Relaxed point defects in GaZn2ISe3 (P1)

Each is one defect in a periodic cell, named by the atoms that it adds and removes. Nearby atoms may have rearranged, and its site needn't be the most stable one. Unless it was free, the lattice is the bulk crystal's, which may come from another functional.

Zn in place of one Ga atom (Ga6I7Se21Zn15, charge -1), relaxed in r2SCAN+rVV10:
49
Lattice="-8.4283 -2.9792 -5.6744 -8.4625 -2.8865 5.6813 -5.4503 11.1922 0.1078" pbc="T T T"
I -6.923 -1.637 -4.108
Se -9.821 1.307 -4.111
I -12.464 3.903 -4.087
Se -15.377 6.878 -4.019
Zn -8.48 -0.023 -2.582
Zn -14.119 -0.081 -2.54
Zn -14.099 5.557 -2.518
Zn -8.437 5.637 -2.499
Se -15.432 -1.768 -1.403
Se -9.835 -1.676 -1.422
Se -12.417 1.212 -1.406
Se -6.816 1.286 -1.396
Se -9.768 3.953 -1.373
Se -12.371 6.819 -1.363
Se -6.742 6.937 -1.377
Se -15.38 3.864 -1.341
Se -17.959 6.767 -1.339
Se -9.67 9.596 -1.339
Zn -2.483 2.842 -0.071
Zn -13.825 -2.981 0.005
Ga -16.884 -0.487 -0.01
Ga -11.278 -0.39 -0.026
Ga -5.667 -0.328 -0.04
Zn -19.332 2.661 -0.037
Zn -13.73 2.691 0.012
Zn -8.124 2.774 0.004
Ga -16.808 5.187 0.046
Ga -11.207 5.258 0.029
Ga -5.598 5.352 0.005
Zn -5.541 10.927 0.031
Zn -13.648 8.328 0.053
Zn -8.01 8.453 0.063
Se -12.681 -1.491 1.536
Se -7.071 -1.423 1.536
I -15.336 1.075 1.595
I -9.718 1.165 1.569
I -4.122 1.253 1.55
Se -18.199 4.046 1.608
Se -12.612 4.134 1.591
Se -6.988 4.222 1.58
I -15.251 6.729 1.637
I -9.642 6.79 1.602
Zn -11.373 -2.752 3.15
Zn -11.305 2.832 3.154
Zn -11.244 8.432 3.235
Se -9.668 -1.497 4.22
Se -12.631 1.161 4.294
Se -9.585 4.094 4.29
Se -12.54 6.748 4.293

Ga in place of one Zn atom (Ga8I7Se21Zn13, charge +1), loosely relaxed in r2SCAN+rVV10:
49
Lattice="-8.4283 -2.9792 -5.6744 -8.4625 -2.8865 5.6813 -5.4503 11.1922 0.1078" pbc="T T T"
I -6.957 -1.662 -4.139
Se -9.834 1.312 -4.126
I -12.47 3.9 -4.065
Se -15.358 6.874 -4.068
Zn -14.135 -0.067 -2.534
Zn -8.552 0.003 -2.545
Zn -14.046 5.569 -2.493
Zn -8.451 5.626 -2.503
Se -15.439 -1.766 -1.393
Se -9.856 -1.694 -1.408
Se -12.427 1.203 -1.385
Se -6.829 1.293 -1.435
Se -9.776 3.943 -1.382
Se -12.335 6.849 -1.365
Se -6.726 6.914 -1.396
Se -15.362 3.888 -1.35
Se -17.933 6.77 -1.34
Se -9.67 9.625 -1.348
Zn -8.162 -2.834 -0.082
Zn -13.817 -2.974 -0.042
Ga -16.888 -0.456 -0.008
Ga -11.248 -0.354 -0.014
Ga -5.693 -0.251 -0.022
Zn -19.322 2.605 0.028
Zn -13.731 2.699 0.026
Zn -8.124 2.787 -0.007
Zn -2.571 2.886 -0.031
Ga -16.841 5.139 0.031
Ga -11.198 5.248 0.02
Ga -5.596 5.332 0.013
Zn -8.012 8.366 0.039
Ga -5.492 10.917 0.052
Se -7.077 -1.398 1.529
Se -12.684 -1.501 1.578
I -15.337 1.08 1.595
I -9.72 1.168 1.588
I -4.114 1.25 1.555
Se -18.223 4.06 1.624
Se -12.616 4.166 1.593
Se -7 4.222 1.581
I -9.64 6.814 1.612
I -15.231 6.725 1.675
Ga -11.351 -2.843 3.054
Zn -11.316 2.855 3.158
Zn -11.218 8.476 3.193
Se -9.713 -1.548 4.231
Se -12.646 1.156 4.26
Se -9.588 4.119 4.277
Se -12.528 6.774 4.31

Ga in place of one Zn atom (Ga8I7Se21Zn13, charge -1), relaxed in r2SCAN+rVV10:
49
Lattice="-8.4283 -2.9792 -5.6744 -8.4625 -2.8865 5.6813 -5.4503 11.1922 0.1078" pbc="T T T"
I -6.801 -1.652 -4.13
Se -9.737 1.379 -4.072
I -12.446 3.906 -4.064
Se -15.319 6.865 -4.051
Zn -14.112 -0.059 -2.563
Zn -8.425 -0.034 -2.613
Zn -14.037 5.548 -2.485
Zn -8.422 5.637 -2.524
Se -15.48 -1.757 -1.514
Se -9.791 -1.689 -1.516
Se -12.403 1.289 -1.525
Se -15.36 3.86 -1.374
Se -9.755 3.956 -1.396
Se -17.959 6.667 -1.439
Se -12.339 6.834 -1.364
Se -6.73 6.933 -1.391
Se -6.813 1.214 -1.328
Se -9.73 9.504 -1.269
Zn -13.806 -2.977 -0.219
Ga -11.301 -0.387 -0.207
Ga -16.818 -0.466 -0.025
Ga -5.733 -0.479 0.044
Zn -19.3 2.599 0.009
Zn -13.699 2.695 -0.022
Zn -8.138 2.759 0
Zn -2.367 2.86 0.045
Ga -16.755 5.199 0.047
Ga -11.188 5.25 0.016
Ga -5.577 5.358 -0.005
Zn -8.045 8.411 0.04
Zn -13.743 8.231 0.07
Ga -5.452 10.967 0.083
Se -12.662 -1.539 1.276
I -9.768 1.129 1.51
Se -6.987 4.224 1.545
Se -7.199 -1.503 1.585
I -15.271 1.084 1.6
I -4.131 1.229 1.586
Se -18.18 4.04 1.581
Se -12.597 4.133 1.585
I -9.642 6.743 1.638
I -15.387 6.787 1.643
Zn -11.277 2.815 3.132
Zn -11.274 8.369 3.176
Ga -12.163 -1.939 3.83
Se -9.516 -1.492 4.323
Se -9.561 4.097 4.28
Se -12.558 6.705 4.342
Se -12.547 1.159 4.356
